Relaxed point defects in LiK7Si8 (Pa-3)

Each is one defect in a periodic cell, named by the atoms that it adds and removes. Nearby atoms may have rearranged, and its site needn't be the most stable one. Unless it was free, the lattice is the bulk crystal's, which may come from another functional.

One Si vacancy (K28Li4Si31, charge -2), relaxed in r2SCAN+rVV10:
63
Lattice="12.413 0 0 0 12.413 0 0 0 12.413" pbc="T T T"
K 6.105 0.083 0.047
K 0.044 6.097 0.058
Li 0.25 0.228 0.257
K 9.76 2.398 0.52
Si 3.741 6.984 0.61
K 9.076 8.576 0.554
Si 2.741 1.086 0.907
Si 5.562 8.578 0.911
Si 0.855 2.679 0.973
K 5.398 3.188 2.222
Si 3.723 8.501 2.434
K 0.555 9.747 2.409
Si 5.294 6.716 2.477
Si 1.17 1.015 2.76
K 8.491 5.642 2.764
K 10.181 11.975 2.827
K 2.217 5.308 3.18
K 3.865 11.701 3.407
Si 6.999 0.591 3.746
Si 8.523 2.407 3.715
Si 11.543 6.91 3.724
K 11.705 3.433 3.832
Si 9.954 8.684 3.79
K 6.727 9.541 3.873
Si 6.748 2.458 5.298
K 3.251 2.215 5.449
Si 11.699 8.679 5.401
Si 9.889 7.044 5.524
Si 8.608 0.887 5.554
K 2.753 8.481 5.651
K 0.104 0.088 6.071
K 6.109 6.101 6.114
Li 12.399 6.209 6.154
Li 6.16 12.391 6.21
K 9.562 3.858 6.714
Si 2.477 5.298 6.727
K 9 10.114 6.786
Si 3.7 11.53 6.917
Si 0.611 3.747 6.969
Si 5.518 9.901 7.057
K 5.643 2.762 8.499
Si 2.416 3.725 8.51
Si 0.896 5.564 8.578
K 0.527 9.091 8.588
Si 3.781 9.941 8.689
Si 5.367 11.713 8.686
K 10.112 6.774 8.984
K 8.559 0.543 9.068
K 3.861 6.721 9.553
K 2.37 0.542 9.798
Si 8.682 3.793 9.935
Si 7.046 5.527 9.894
Si 10.002 10.006 10.029
Si 11.569 11.83 10.01
K 11.95 2.833 10.121
K 6.773 8.986 10.116
Si 6.914 3.713 11.531
Si 11.799 10.047 11.632
K 3.415 3.873 11.694
Si 8.676 5.388 11.7
Si 9.974 11.623 11.814
K 2.832 10.131 11.964
Li 6.205 6.148 12.401

One interstitial K atom (K29Li4Si32, charge +1), relaxed in r2SCAN+rVV10:
65
Lattice="12.413 0 0 0 12.413 0 0 0 12.413" pbc="T T T"
Li 0.116 0.044 0.005
K 9.733 2.394 0.484
Si 3.803 7.072 0.492
K 9.095 8.559 0.548
Si 2.601 0.912 0.661
Si 5.607 8.661 0.811
Si 0.788 2.538 0.868
K 5.826 3.074 1.957
Si 5.38 6.787 2.327
Si 2.58 2.497 2.443
Si 3.791 8.564 2.355
K 0.581 9.667 2.353
Si 0.988 0.721 2.49
K 10.172 11.904 2.747
K 8.564 5.669 2.759
K 2.037 5.748 2.959
K 3.964 11.801 3.338
Si 7.133 0.55 3.676
Si 8.635 2.404 3.699
Si 11.507 6.916 3.685
K 11.87 3.396 3.845
Si 9.97 8.722 3.79
K 6.75 9.548 3.828
K 4.686 4.634 4.622
Si 6.853 2.357 5.284
Si 11.785 8.688 5.339
Si 8.72 0.831 5.492
Si 9.955 7.099 5.535
K 2.85 8.487 5.609
K 3.054 1.951 5.698
Li 12.405 6.203 6.134
Li 6.235 12.35 6.164
K 12.242 12.317 6.29
K 9.602 3.862 6.646
K 6.757 6.671 6.647
Si 2.395 5.317 6.747
K 9.061 10.13 6.756
Si 3.799 11.427 6.857
Si 0.586 3.712 7.035
Si 5.643 9.87 7.054
K 5.715 2.767 8.457
Si 2.457 3.718 8.515
K 0.646 9.012 8.518
Si 0.887 5.516 8.628
Si 5.444 11.701 8.641
Si 3.887 9.891 8.663
K 8.617 0.575 8.996
K 10.191 6.784 8.967
K 3.923 6.672 9.493
K 2.459 0.501 9.607
Si 8.779 3.82 9.865
Si 7.153 5.563 9.854
Si 11.668 11.764 9.925
Si 10.066 9.998 9.971
K 11.96 2.774 10.068
K 6.845 9.001 10.112
Si 6.972 3.707 11.398
Si 11.843 9.969 11.562
K 3.458 3.889 11.744
Si 8.741 5.365 11.685
Si 10.044 11.603 11.735
K 2.863 10.099 11.85
K 12.38 6.314 12.161
Li 6.275 6.173 12.316
K 6.371 12.251 12.31

One interstitial Si atom (K28Li4Si33, charge +2), relaxed in r2SCAN+rVV10:
65
Lattice="12.413 0 0 0 12.413 0 0 0 12.413" pbc="T T T"
K 6.55 12.093 0.114
K 9.268 2.261 0.547
Si 3.758 7.161 0.611
K 9.051 8.511 0.567
Si 5.61 8.721 0.855
Si 3.549 0.971 1.141
Si 0.106 2.431 1.223
Si 2.295 2.773 2.043
Si 1.352 0.524 2.071
K 5.787 3.438 2.349
K 0.626 9.496 2.335
Si 5.393 6.855 2.405
Si 3.841 8.661 2.445
K 8.639 5.662 2.761
K 10.197 11.864 2.849
K 2.411 5.827 3.466
Si 7.165 0.606 3.737
K 4.164 11.597 3.691
Si 8.705 2.423 3.806
Si 11.656 6.887 3.764
Si 10.065 8.65 3.754
K 6.88 9.475 3.908
K 11.78 3.558 4.133
Si 6.901 2.414 5.361
Si 11.791 8.698 5.396
Si 9.983 7.055 5.522
Si 8.742 0.833 5.583
K 3.449 2.338 5.612
K 2.805 8.546 5.704
K 6.229 6.165 6.207
Li 0.029 6.224 6.252
Li 6.298 12.386 6.264
K 12.169 12.338 6.467
K 9.556 3.898 6.8
Si 2.486 5.318 6.849
K 8.986 10.019 6.765
Si 3.809 11.57 6.873
Si 0.69 3.675 7.109
Si 5.562 9.907 7.058
K 5.698 2.755 8.567
K 0.589 8.973 8.589
Si 3.778 9.989 8.642
Si 2.487 3.762 8.654
Si 0.891 5.531 8.679
Si 5.405 11.721 8.703
K 8.536 0.557 9.024
K 10.087 6.746 8.958
K 2.271 0.538 9.245
K 3.924 6.829 9.498
Si 7.081 5.572 9.91
Si 8.639 3.772 9.965
Si 10.043 9.96 9.981
Si 11.556 11.782 9.962
K 11.805 2.866 10.077
K 6.795 8.98 10.057
Si 6.885 3.804 11.557
Si 11.79 9.966 11.601
K 3.655 4.21 11.658
Si 8.734 5.383 11.712
Si 9.929 11.528 11.767
K 2.903 10.237 11.872
Si 1.782 1.651 12.263
K 0.038 6.408 12.306
Li 6.29 6.278 12.386
Li 12.225 12.355 12.356

One interstitial Si atom (K28Li4Si33, charge -2), relaxed in r2SCAN+rVV10:
65
Lattice="12.413 0 0 0 12.413 0 0 0 12.413" pbc="T T T"
Li 12.403 0.107 0.12
K 6.11 0.033 0.177
K 9.402 2.351 0.51
Si 3.855 7.133 0.545
K 9.1 8.509 0.568
Si 2.476 0.75 0.682
Si 11.985 4.291 0.794
Si 5.633 8.739 0.927
Si 0.792 2.437 1.197
K 5.741 3.451 2.376
Si 5.391 6.825 2.42
Si 3.779 8.576 2.429
K 0.547 9.599 2.397
K 9.041 5.532 2.531
Si 0.961 0.529 2.644
Si 2.711 2.188 2.571
K 10.099 11.919 2.862
K 2.082 5.484 2.951
K 3.909 11.707 3.475
Si 7.018 0.59 3.828
Si 9.974 8.691 3.809
Si 8.571 2.399 3.863
Si 11.647 7.01 3.892
K 6.771 9.507 3.942
K 11.859 3.345 3.964
Si 6.804 2.372 5.46
Si 11.611 8.812 5.537
Si 8.651 0.802 5.632
Si 9.875 7.099 5.575
K 2.687 8.433 5.612
K 3.359 2.24 5.719
K 6.179 6.003 6.051
Li 12.378 6.233 6.192
K 12.305 12.395 6.242
Li 6.147 12.338 6.273
K 9.568 3.869 6.74
Si 2.437 5.251 6.692
K 8.87 10.069 6.85
Si 3.642 11.511 6.928
Si 0.579 3.73 7.08
Si 5.431 9.864 7.08
Si 0.892 5.645 8.541
K 0.481 9.153 8.537
K 5.541 2.725 8.575
Si 2.392 3.814 8.609
Si 3.692 9.927 8.698
Si 5.298 11.677 8.716
K 10.039 6.754 8.981
K 8.47 0.573 9.085
K 3.881 6.712 9.446
K 2.265 0.581 9.662
Si 6.884 5.534 9.781
Si 8.515 3.8 9.877
Si 9.981 10.032 10.042
Si 11.489 11.889 9.999
K 6.727 8.965 10.127
K 11.811 3.028 10.2
Si 6.725 3.786 11.463
Si 8.549 5.413 11.58
Si 11.794 10.086 11.59
K 0.506 6.9 11.785
Si 9.921 11.608 11.834
K 3.162 3.923 11.944
K 2.876 10.121 11.91
Li 6.214 6.225 12.356

K in place of one Si atom (K29Li4Si31, charge +1, atomic moments summing to 0.7 μB), relaxed in r2SCAN+rVV10:
64
Lattice="12.413 0 0 0 12.413 0 0 0 12.413" pbc="T T T"
Li 12.283 0.014 0.009
Li 6.236 6.263 0.045
K 12.224 6.131 0.123
K 6.805 12.264 0.384
K 9.711 2.403 0.568
K 8.975 8.499 0.623
Si 0.762 2.435 0.736
Si 3.831 7.091 0.72
Si 5.533 8.828 0.897
Si 0.97 0.636 2.311
Si 2.561 2.38 2.258
K 5.727 3.503 2.393
K 0.517 9.6 2.391
Si 5.435 7.006 2.526
Si 3.747 8.699 2.471
K 10.119 11.851 2.825
K 8.564 5.624 2.875
K 2.37 5.672 3.384
K 3.868 11.869 3.482
Si 7.052 0.654 3.79
Si 8.703 2.376 3.798
K 11.962 3.392 3.831
Si 11.546 6.863 3.765
Si 9.95 8.637 3.815
K 6.744 9.645 4.024
Si 6.924 2.482 5.383
Si 11.748 8.674 5.377
Si 8.684 0.805 5.592
K 3.455 2.393 5.558
Si 9.944 7.052 5.595
K 2.804 8.55 5.702
K 12.25 12.325 5.894
Li 0.004 6.189 6.208
K 6.293 6.164 6.216
Li 6.218 0.037 6.302
K 9.672 3.83 6.774
Si 2.482 5.358 6.827
K 9.003 10.045 6.82
Si 3.766 11.58 6.823
Si 0.707 3.709 7.067
Si 5.539 9.996 7.246
K 0.429 8.995 8.536
K 5.666 2.839 8.552
Si 2.489 3.822 8.644
Si 0.873 5.563 8.657
Si 3.623 10.078 8.667
Si 5.188 11.872 8.794
K 1.888 0.634 8.902
K 10.039 6.729 9.046
K 8.475 0.543 9.064
K 3.937 6.812 9.476
Si 8.61 3.776 10.008
Si 7.021 5.548 10.011
Si 9.923 9.956 10.039
Si 11.496 11.742 10.001
K 11.83 2.882 10.079
K 6.696 9.06 10.16
Si 6.843 3.706 11.608
Si 11.684 9.928 11.636
K 2.546 9.619 11.747
K 3.36 4.152 11.816
Si 8.648 5.337 11.812
Si 9.903 11.546 11.812
K 3.419 0.533 12.023

K in place of one Si atom (K29Li4Si31, charge -1), relaxed in r2SCAN+rVV10:
64
Lattice="12.413 0 0 0 12.413 0 0 0 12.413" pbc="T T T"
Li 6.239 6.245 0.061
K 12.278 5.967 0.152
K 6.775 12.377 0.46
Si 0.79 2.398 0.641
K 9.792 2.407 0.571
K 8.981 8.491 0.623
Si 3.834 7.098 0.716
Si 5.538 8.832 0.93
Si 1.007 0.53 2.219
Si 2.631 2.324 2.209
K 5.7 3.45 2.388
K 0.493 9.609 2.368
Si 5.44 6.969 2.52
Si 3.754 8.665 2.499
K 10.164 11.875 2.82
K 8.579 5.579 2.88
K 2.355 5.612 3.362
K 3.844 11.88 3.439
K 12.084 3.295 3.714
Si 8.724 2.358 3.823
Si 11.526 6.846 3.792
Si 9.934 8.627 3.825
Si 7.069 0.643 3.854
K 6.727 9.644 4.029
Si 6.938 2.506 5.405
Si 11.729 8.678 5.382
K 3.439 2.409 5.499
Si 9.924 7.063 5.624
Si 8.706 0.835 5.65
K 2.776 8.575 5.698
K 12.376 12.384 5.759
Li 0.007 6.199 6.206
K 6.266 6.155 6.242
Li 6.203 0.056 6.31
K 9.742 3.834 6.75
Si 2.489 5.413 6.838
K 9.021 10.098 6.817
Si 3.733 11.597 6.832
Si 0.737 3.745 7.05
Si 5.514 10.014 7.246
K 0.4 9.018 8.539
K 5.647 2.858 8.554
Si 2.499 3.863 8.648
Si 0.863 5.585 8.664
Si 3.604 10.095 8.683
Si 5.167 11.889 8.788
K 1.851 0.667 8.962
K 8.442 0.563 9.102
K 10.043 6.756 9.074
K 3.892 6.828 9.55
Si 8.624 3.817 9.981
Si 7.002 5.561 10.022
Si 9.828 9.95 10.026
Si 11.422 11.721 9.959
K 11.85 2.879 10.094
K 6.642 9.084 10.188
Si 6.872 3.691 11.597
Si 11.632 9.903 11.583
Si 8.653 5.345 11.805
K 2.513 9.715 11.843
Si 9.873 11.538 11.812
K 3.372 4.084 11.866
K 3.375 0.51 12.039
Li 12.353 12.409 12.352

K in place of one Si atom (K29Li4Si31, charge -3), relaxed in r2SCAN+rVV10:
64
Lattice="12.413 0 0 0 12.413 0 0 0 12.413" pbc="T T T"
Li 0.03 0.068 0.019
K 3.256 0.579 0.012
Li 6.245 6.213 0.034
K 12.297 6 0.168
K 6.812 12.232 0.225
K 9.063 8.564 0.541
K 9.673 2.437 0.622
Si 3.815 6.982 0.716
Si 0.609 2.545 0.888
Si 5.598 8.645 0.874
K 0.52 9.697 2.348
Si 0.818 0.662 2.448
K 5.61 3.372 2.377
Si 3.794 8.663 2.401
Si 2.4 2.471 2.489
Si 5.367 6.857 2.552
K 8.556 5.643 2.781
K 10.105 11.96 2.827
K 2.297 5.647 3.408
K 3.803 11.928 3.395
Si 7.067 0.667 3.848
Si 11.551 6.914 3.758
Si 9.941 8.674 3.789
K 6.72 9.657 3.845
Si 8.618 2.466 3.874
K 11.884 3.421 3.896
Si 11.696 8.713 5.389
Si 6.843 2.473 5.473
Si 9.903 7.067 5.55
K 3.384 2.4 5.624
K 2.756 8.516 5.569
Si 8.702 0.906 5.664
K 12.318 0.094 5.905
K 6.183 6.194 6.177
Li 12.37 6.23 6.238
Li 6.223 12.395 6.241
Si 3.779 11.445 6.709
K 9.595 3.907 6.835
K 8.976 10.107 6.771
Si 2.398 5.434 6.877
Si 5.555 9.824 6.951
Si 0.636 3.78 7.122
K 0.521 9.039 8.488
Si 3.778 9.915 8.537
Si 5.337 11.679 8.597
K 5.63 2.702 8.722
Si 2.449 3.851 8.661
Si 0.838 5.602 8.751
K 2.156 0.552 9.037
K 10.102 6.808 9.033
K 8.519 0.552 9.084
K 3.94 6.703 9.588
Si 7.09 5.57 9.905
Si 11.599 11.744 9.934
Si 9.935 10.009 9.974
Si 8.65 3.775 10.053
K 6.715 9.021 10.071
K 11.892 2.814 10.174
Si 11.764 9.913 11.516
Si 6.864 3.825 11.621
Si 8.7 5.467 11.722
K 2.708 9.666 11.699
Si 10.03 11.58 11.773
K 3.297 3.961 11.935

K in place of one Si atom (K29Li4Si31, charge +2, atomic moments summing to 0.3 μB), relaxed in r2SCAN+rVV10:
64
Lattice="12.413 0 0 0 12.413 0 0 0 12.413" pbc="T T T"
Li 6.132 6.293 0.049
Li 12.212 12.3 0.033
K 12.16 6.44 0.056
K 9.592 2.321 0.512
K 6.753 12.058 0.486
Si 0.879 2.191 0.644
Si 3.699 7.301 0.73
K 8.92 8.439 0.663
Si 5.532 8.861 0.948
Si 2.56 2.377 2.168
Si 0.896 0.605 2.34
K 5.768 3.508 2.369
K 0.554 9.493 2.428
Si 5.368 6.984 2.489
Si 3.793 8.772 2.579
K 10.088 11.745 2.812
K 8.543 5.594 2.922
K 3.913 11.915 3.414
K 2.428 5.714 3.488
Si 7.09 0.634 3.739
Si 8.772 2.326 3.756
Si 11.581 6.774 3.812
K 11.981 3.353 3.897
Si 9.993 8.558 3.857
K 6.77 9.614 4.055
Si 6.971 2.474 5.307
Si 11.781 8.581 5.437
Si 8.696 0.765 5.562
K 3.465 2.346 5.558
Si 9.972 6.967 5.632
K 2.813 8.509 5.772
K 12.19 12.155 5.878
Li 6.231 0.032 6.244
Li 0.045 6.11 6.288
K 6.352 6.306 6.274
Si 3.774 11.553 6.749
K 9.688 3.761 6.783
K 9.02 9.99 6.852
Si 2.549 5.265 6.962
Si 0.745 3.63 7.14
Si 5.552 9.994 7.233
K 5.705 3.015 8.332
K 0.474 8.906 8.635
Si 3.636 10.122 8.654
Si 5.202 11.922 8.696
K 1.781 0.508 8.819
Si 2.49 3.703 8.765
Si 0.894 5.468 8.752
K 8.441 0.507 9.059
K 10.027 6.657 9.051
K 3.892 6.894 9.55
Si 8.509 3.776 10.003
Si 6.993 5.614 10.02
Si 11.441 11.67 10.018
K 11.728 2.813 10.061
Si 9.915 9.847 10.075
K 6.658 9.104 10.179
K 4.122 1.478 11.229
Si 6.698 3.74 11.557
Si 11.677 9.882 11.672
Si 9.84 11.464 11.816
K 3.086 4.464 11.916
Si 8.56 5.289 11.851
K 2.685 10.164 11.892

K in place of one Si atom (K29Li4Si31, charge -2, atomic moments summing to 0.4 μB), relaxed in r2SCAN+rVV10:
64
Lattice="12.413 0 0 0 12.413 0 0 0 12.413" pbc="T T T"
Li 6.245 6.242 0.068
K 12.281 5.994 0.156
K 6.83 12.26 0.477
K 9.731 2.419 0.583
K 9.021 8.514 0.597
Si 0.691 2.491 0.747
Si 3.829 7.07 0.724
Si 5.595 8.733 0.97
Si 0.936 0.59 2.279
Si 2.519 2.404 2.318
K 5.669 3.39 2.389
K 0.523 9.634 2.356
Si 3.79 8.638 2.502
Si 5.391 6.859 2.559
K 8.562 5.593 2.847
K 10.152 11.904 2.822
K 3.855 11.895 3.301
K 2.328 5.614 3.389
Si 8.7 2.384 3.846
K 12.004 3.336 3.796
Si 11.538 6.861 3.789
Si 9.942 8.637 3.816
Si 7.084 0.638 3.871
K 6.717 9.613 3.994
Si 6.922 2.49 5.437
Si 11.717 8.679 5.396
K 3.437 2.385 5.533
Si 9.912 7.055 5.6
K 2.761 8.518 5.65
Si 8.719 0.853 5.669
K 12.406 12.378 5.748
K 6.226 6.169 6.223
Li 12.406 6.192 6.228
Li 6.205 0.025 6.279
Si 3.735 11.495 6.686
K 9.704 3.843 6.789
K 9.009 10.102 6.813
Si 2.471 5.394 6.87
Si 0.718 3.732 7.083
Si 5.517 9.93 7.13
K 0.443 9.01 8.542
K 5.648 2.828 8.611
Si 3.637 10.055 8.596
Si 5.179 11.844 8.647
Si 2.477 3.845 8.685
Si 0.848 5.574 8.698
K 1.926 0.602 8.888
K 8.433 0.552 9.131
K 10.054 6.78 9.056
K 3.9 6.811 9.567
Si 8.618 3.818 10.001
Si 7.033 5.601 9.99
Si 9.863 9.968 10.023
Si 11.483 11.726 9.952
K 11.85 2.848 10.124
K 6.618 9.142 10.182
Si 6.86 3.771 11.611
Si 11.695 9.903 11.561
Si 8.677 5.402 11.773
K 2.658 9.787 11.83
Si 9.944 11.548 11.812
K 3.327 4.089 11.918
K 3.319 0.707 12.04
Li 12.401 0.034 12.364

Li in place of one Si atom (K28Li5Si31, charge +3), relaxed in r2SCAN+rVV10:
64
Lattice="12.413 0 0 0 12.413 0 0 0 12.413" pbc="T T T"
Li 12.372 12.22 0.031
K 9.514 2.272 0.477
Si 3.748 7.143 0.464
K 8.99 8.526 0.496
Si 2.074 1.209 0.661
Si 5.568 8.748 0.712
Si 3.737 8.746 2.232
K 5.583 3.488 2.338
Si 5.312 6.953 2.329
K 0.481 9.618 2.338
Si 0.654 0.885 2.485
Si 2.208 2.595 2.469
K 8.43 5.665 2.7
K 9.918 11.738 2.803
K 2.331 6.002 3.195
K 3.825 11.78 3.413
Si 8.471 2.344 3.593
Si 11.559 6.815 3.608
Si 6.887 0.609 3.725
Si 9.944 8.553 3.712
K 6.716 9.55 3.821
K 11.323 3.528 3.868
Li 1.625 3.562 4.79
Si 6.877 2.462 5.338
Si 11.744 8.578 5.284
Si 8.643 0.818 5.433
Si 9.951 6.922 5.44
K 2.824 8.449 5.581
K 3.747 2.092 5.945
K 6.271 6.147 6.139
Li 12.397 6.124 6.095
Li 6.253 12.273 6.179
K 12.266 12.394 6.295
Si 2.439 5.177 6.708
K 8.991 9.968 6.669
K 9.5 3.819 6.81
Si 3.728 11.407 6.774
Si 5.555 9.821 7.002
Si 0.583 3.564 7.067
K 0.556 8.997 8.439
Si 0.851 5.476 8.519
K 5.751 2.724 8.626
Si 2.436 3.684 8.566
Si 3.778 9.878 8.579
Si 5.347 11.678 8.586
K 8.574 0.493 8.917
K 10.072 6.745 8.908
K 3.918 6.701 9.423
K 2.366 0.467 9.465
Si 7.113 5.501 9.89
Si 10.026 10.025 9.929
Si 8.665 3.701 9.997
K 6.791 8.949 9.973
Si 11.651 11.771 9.966
K 11.87 2.798 10.107
Si 11.792 9.911 11.525
Si 6.9 3.769 11.596
K 3.532 3.988 11.735
Si 8.745 5.359 11.709
K 2.826 10.127 11.708
Si 9.988 11.538 11.754
Li 6.24 6.255 12.316
K 12.36 6.569 12.254
K 6.472 12.236 12.384

Si in place of one K atom (K27Li4Si33, charge +1), relaxed in r2SCAN+rVV10:
64
Lattice="12.413 0 0 0 12.413 0 0 0 12.413" pbc="T T T"
Li 6.201 6.216 0.042
K 9.557 2.398 0.536
K 8.949 8.538 0.567
Si 2.342 0.912 0.748
Si 3.657 7.036 0.721
Si 0.548 2.503 0.908
Si 5.483 8.654 0.862
K 5.705 3.461 2.38
K 0.514 9.486 2.355
Si 0.747 0.598 2.497
Si 2.359 2.439 2.534
Si 5.32 6.857 2.506
Si 3.732 8.635 2.481
K 8.639 5.586 2.816
K 9.965 11.8 2.79
Si 0.048 2.764 3.267
K 2.232 5.669 3.537
K 3.88 11.774 3.509
Si 6.959 0.627 3.727
Si 8.629 2.328 3.688
Si 11.542 6.842 3.786
Si 9.977 8.643 3.77
K 6.753 9.546 3.917
Si 6.913 2.473 5.345
Si 11.747 8.698 5.373
Si 8.633 0.776 5.493
Si 9.918 7.096 5.572
K 2.815 8.531 5.727
K 3.484 2.384 5.761
Li 6.191 0.007 6.223
K 12.263 0.155 6.201
Li 0.02 6.187 6.203
K 9.926 3.805 6.334
K 6.335 6.168 6.297
K 8.988 10.066 6.767
Si 3.718 11.592 6.887
Si 2.542 5.37 6.952
Si 0.755 3.727 7.075
Si 5.531 9.978 7.096
K 5.677 2.86 8.538
K 0.522 9.036 8.538
Si 2.454 3.803 8.744
Si 0.848 5.567 8.69
Si 3.751 10.028 8.677
Si 5.339 11.81 8.7
K 8.531 0.609 8.939
K 10.036 6.732 8.949
K 2.29 0.57 9.529
K 3.864 6.819 9.649
Si 8.595 3.829 9.909
K 11.774 2.875 9.99
Si 7.015 5.603 9.988
Si 9.984 10.005 9.996
Si 11.531 11.808 9.966
K 6.739 9.036 10.087
Si 6.87 3.757 11.568
Si 11.72 9.997 11.613
Si 8.689 5.371 11.739
Si 9.889 11.607 11.761
K 3.467 3.951 11.865
K 2.785 10.042 11.863
K 12.324 6.328 12.395
K 6.378 12.382 12.384
Li 12.276 12.4 12.375

Si in place of one K atom (K27Li4Si33, charge -1), relaxed in r2SCAN+rVV10:
64
Lattice="12.413 0 0 0 12.413 0 0 0 12.413" pbc="T T T"
K 6.268 0.009 0.022
Li 6.242 6.2 0.027
Li 12.277 0.149 0.166
K 9.671 2.482 0.543
Si 0.829 2.808 0.649
K 9.027 8.543 0.601
Si 2.356 0.88 0.66
Si 3.727 6.992 0.685
Si 5.517 8.629 0.932
K 5.565 3.346 2.349
K 0.514 9.401 2.393
Si 2.293 2.346 2.545
Si 5.348 6.751 2.492
Si 3.741 8.498 2.524
Si 1.102 0.23 2.648
Si 12.244 2.23 2.721
K 8.629 5.557 2.772
K 10.037 11.886 2.854
K 2.057 5.49 3.414
K 3.96 11.663 3.496
Si 8.474 2.325 3.664
Si 6.895 0.564 3.795
Si 11.452 6.866 3.836
Si 9.934 8.704 3.816
K 6.73 9.491 3.971
Si 6.782 2.448 5.348
Si 11.657 8.701 5.447
Si 8.592 0.845 5.518
Si 9.801 7.122 5.587
K 3.39 2.331 5.696
K 2.727 8.6 5.736
K 12.355 0.394 5.865
K 9.976 3.807 6.149
K 6.226 6.102 6.234
Li 0.006 6.26 6.217
Li 6.153 12.41 6.264
K 8.97 10.151 6.815
Si 2.576 5.421 6.867
Si 3.711 11.603 6.988
Si 0.761 3.833 7.051
Si 5.497 9.952 7.15
K 5.686 2.832 8.527
Si 0.928 5.678 8.648
K 0.515 9.202 8.563
Si 2.488 3.884 8.691
Si 3.763 10.042 8.783
Si 5.382 11.788 8.756
K 10.064 6.791 8.925
K 8.568 0.639 8.992
K 2.298 0.614 9.643
K 3.898 6.845 9.633
Si 8.652 3.874 9.855
K 11.859 2.943 9.971
Si 7.019 5.597 9.954
Si 9.986 10.059 10.046
Si 11.521 11.887 10.071
K 6.768 9.04 10.153
Si 6.956 3.751 11.542
Si 8.723 5.417 11.682
Si 11.737 10.064 11.664
K 3.581 3.863 11.821
Si 9.869 11.624 11.841
K 2.782 10.101 12.003
K 0.14 6.244 12.219

Si in place of one Li atom (K28Li3Si33, charge -1), relaxed in r2SCAN+rVV10:
64
Lattice="12.413 0 0 0 12.413 0 0 0 12.413" pbc="T T T"
K 0.083 6.072 -0.001
Si 11.31 11.224 0.245
K 9.642 2.125 0.509
K 9.024 8.527 0.59
Si 2.459 0.887 0.684
Si 3.786 7.062 0.691
Si 5.548 8.741 0.813
Si 0.701 2.495 0.89
K 5.717 3.496 2.341
Si 3.816 8.676 2.439
K 0.626 9.609 2.364
Si 0.905 0.732 2.491
Si 2.541 2.527 2.458
Si 5.45 6.944 2.467
K 8.603 5.659 2.801
K 10.156 11.917 3.081
K 3.886 11.927 3.349
K 2.41 5.683 3.416
Si 11.599 6.874 3.719
Si 7.058 0.755 3.761
Si 8.679 2.491 3.791
K 11.925 3.443 3.824
Si 9.986 8.621 3.784
K 6.774 9.725 3.801
Si 11.792 8.689 5.327
Si 6.909 2.568 5.391
Si 8.676 0.919 5.575
K 3.484 2.396 5.632
Si 10.018 7.045 5.573
K 2.879 8.521 5.635
K 0.242 0.095 6.004
Li 6.18 0.072 6.173
Li 0.049 6.191 6.194
K 6.355 6.291 6.257
K 8.994 10.068 6.681
K 9.702 3.889 6.774
Si 3.683 11.587 6.823
Si 2.498 5.354 6.904
Si 0.71 3.7 7.036
Si 5.544 10.027 7.017
K 0.589 9.014 8.369
K 5.656 2.896 8.548
Si 3.779 10.021 8.623
Si 5.304 11.849 8.618
Si 2.442 3.752 8.668
Si 0.827 5.499 8.675
K 8.502 0.613 8.851
K 10.147 6.748 9.064
K 2.251 0.516 9.677
K 3.822 6.787 9.671
Si 9.907 9.86 9.918
Si 8.651 3.791 9.972
Si 7.106 5.616 9.968
K 11.891 2.732 10.133
K 6.73 9.116 10.07
Si 11.472 11.658 10.258
Si 11.836 9.398 11.258
Si 6.873 3.765 11.546
Si 9.288 11.537 11.493
Si 8.714 5.332 11.786
K 3.423 3.862 11.9
K 2.674 10.087 11.896
K 6.004 0.174 12.286
Li 6.246 6.256 12.406
